Relaxed structures: P21/c LaVO4(010) on Cmcm InI(111)

1 cell of LaVO4(010) on 1 of InI(111), with [100] along [10-1]; the film is strained by +0.9% and −3.7% in the plane and +1.3% along its normal. The learned potential PET-MAD placed the film on the substrate, for up to three pairs of terminations. DFT then relaxed up to 6 Å on each side of the interface, with the rest of the substrate held and the rest of the film rigid, and the same atoms of each slab alone.

The interface (14 I, 14 In, 10 La, 40 O and 10 V atoms), relaxed in r2SCAN+rVV10:
88
Lattice="6.7627 0 0 -1.7405 6.5365 0 0 0 53.76" pbc="T T F"
In 1.951 0.088 6.899
I 5.193 0.666 6.931
I 1.822 3.262 7.615
In 5.273 3.67 7.846
In 3.583 5.823 9.889
I 0.202 6.407 10.151
I 5.346 2.374 10.838
In 1.987 3.032 10.945
In 0.422 4.93 13.286
I 3.803 5.498 13.438
I 2.162 1.492 14.116
In 5.544 2.061 14.268
In 3.903 4.056 16.551
I 0.521 4.625 16.703
I 5.643 0.619 17.381
In 2.262 1.187 17.533
In 0.621 3.182 19.816
I 4.003 3.751 19.968
I 0.621 6.281 20.646
In 5.743 0.313 20.798
In 4.086 2.329 22.997
I 0.713 2.914 23.161
I 4.109 5.379 23.906
In 0.691 6.003 24.058
In 0.899 1.403 26.377
I 4.332 1.871 26.621
I 0.802 4.661 27.251
In 3.953 5.085 27.331
O 0.73 1.515 28.759
O 2.969 3.211 29.564
La 5.303 1.827 29.865
V 1.971 1.892 29.897
O 3.665 5.926 29.968
O 3.112 0.652 30.2
O -0.99 4.06 30.412
La 1.336 4.951 31.142
V 4.687 5.2 31.118
O 1.08 2.442 31.256
O -0.957 6.321 31.681
O 5.241 1.705 32.322
O 3.581 4.668 32.325
O 1.383 6.526 33.073
O 0.787 3.977 33.449
V 4.112 1.264 33.543
La 0.742 1.438 33.497
O 2.975 2.442 33.988
O -1.215 5.757 34.424
V -0.11 4.528 34.796
O 5.058 0.683 34.851
La 3.314 4.702 34.854
O 5.559 3.303 35.222
O 0.996 1.531 35.983
O 1.052 4.896 36.008
O 3.253 3.124 36.768
La 5.497 1.724 37.136
O 3.753 5.744 37.14
V 2.158 1.9 37.196
O 3.262 0.675 37.616
O -0.99 3.943 38.051
O 1.242 2.476 38.527
La 1.245 4.993 38.531
V 4.669 5.168 38.471
O -1 6.393 38.898
O 5.304 1.628 39.66
O 3.508 4.8 39.684
O 3.047 0.035 40.445
La 0.803 1.434 40.813
O 0.806 3.951 40.817
V 4.142 1.26 40.872
O 3.037 2.484 41.292
O -1.252 5.711 41.664
V -0.124 4.544 42.128
O 5.061 0.71 42.201
La 3.288 4.709 42.215
O 5.627 3.299 42.63
O 1.066 1.362 43.326
O 0.995 4.992 43.357
O 3.261 3.047 43.994
O 3.747 5.739 44.399
La 5.549 1.698 44.491
V 2.139 1.919 44.549
O 3.229 0.773 45.242
O 1.044 2.644 45.62
O 5.44 3.786 45.712
La 0.899 5.062 45.793
V 4.37 5.13 45.893
O -1.291 6.322 46.351
O 2.995 4.921 46.877

The strained slab of P21/c LaVO4(010) alone (10 La, 40 O and 10 V atoms), relaxed in r2SCAN+rVV10:
60
Lattice="6.7627 0 0 -1.7405 6.5365 0 0 0 32" pbc="T T F"
O 0.475 1.651 6.96
O 2.906 3.108 7.54
La 5.137 1.811 8.036
V 1.834 1.87 7.963
O 2.922 0.541 8.151
O 3.564 5.936 8.218
O -1.022 4.048 8.542
La 1.313 4.945 9.333
V 4.656 5.184 9.276
O 1.172 2.451 9.446
O -0.99 6.292 9.871
O 5.221 1.732 10.476
O 3.586 4.603 10.493
O 3.125 0.011 11.205
La 0.747 1.443 11.642
O 0.788 3.985 11.618
V 4.108 1.277 11.712
O 2.966 2.436 12.183
O -1.218 5.762 12.593
O 5.048 0.683 13.016
V -0.12 4.528 12.961
La 3.304 4.703 13.019
O 5.549 3.303 13.388
O 0.986 1.532 14.148
O 1.042 4.896 14.174
O 3.243 3.125 14.934
La 5.487 1.725 15.302
O 3.743 5.745 15.305
V 2.148 1.9 15.361
O 3.252 0.675 15.781
O -1 3.943 16.217
V 4.659 5.168 16.637
O 1.232 2.477 16.693
La 1.235 4.993 16.696
O -1.01 6.394 17.064
O 5.294 1.629 17.825
O 3.498 4.801 17.85
O 3.038 0.035 18.61
V 4.132 1.26 19.037
La 0.792 1.435 18.978
O 0.796 3.951 18.982
O 3.027 2.484 19.458
O -1.262 5.712 19.829
V -0.133 4.545 20.294
O 5.052 0.711 20.366
La 3.277 4.709 20.381
O 5.617 3.3 20.796
O 1.056 1.362 21.491
O 0.985 4.992 21.522
O 3.251 3.048 22.16
O 3.737 5.74 22.565
La 5.539 1.698 22.656
V 2.129 1.92 22.715
O 3.219 0.773 23.408
O 1.034 2.645 23.785
O 5.43 3.787 23.878
La 0.889 5.062 23.958
V 4.36 5.13 24.058
O -1.301 6.323 24.517
O 2.985 4.922 25.043
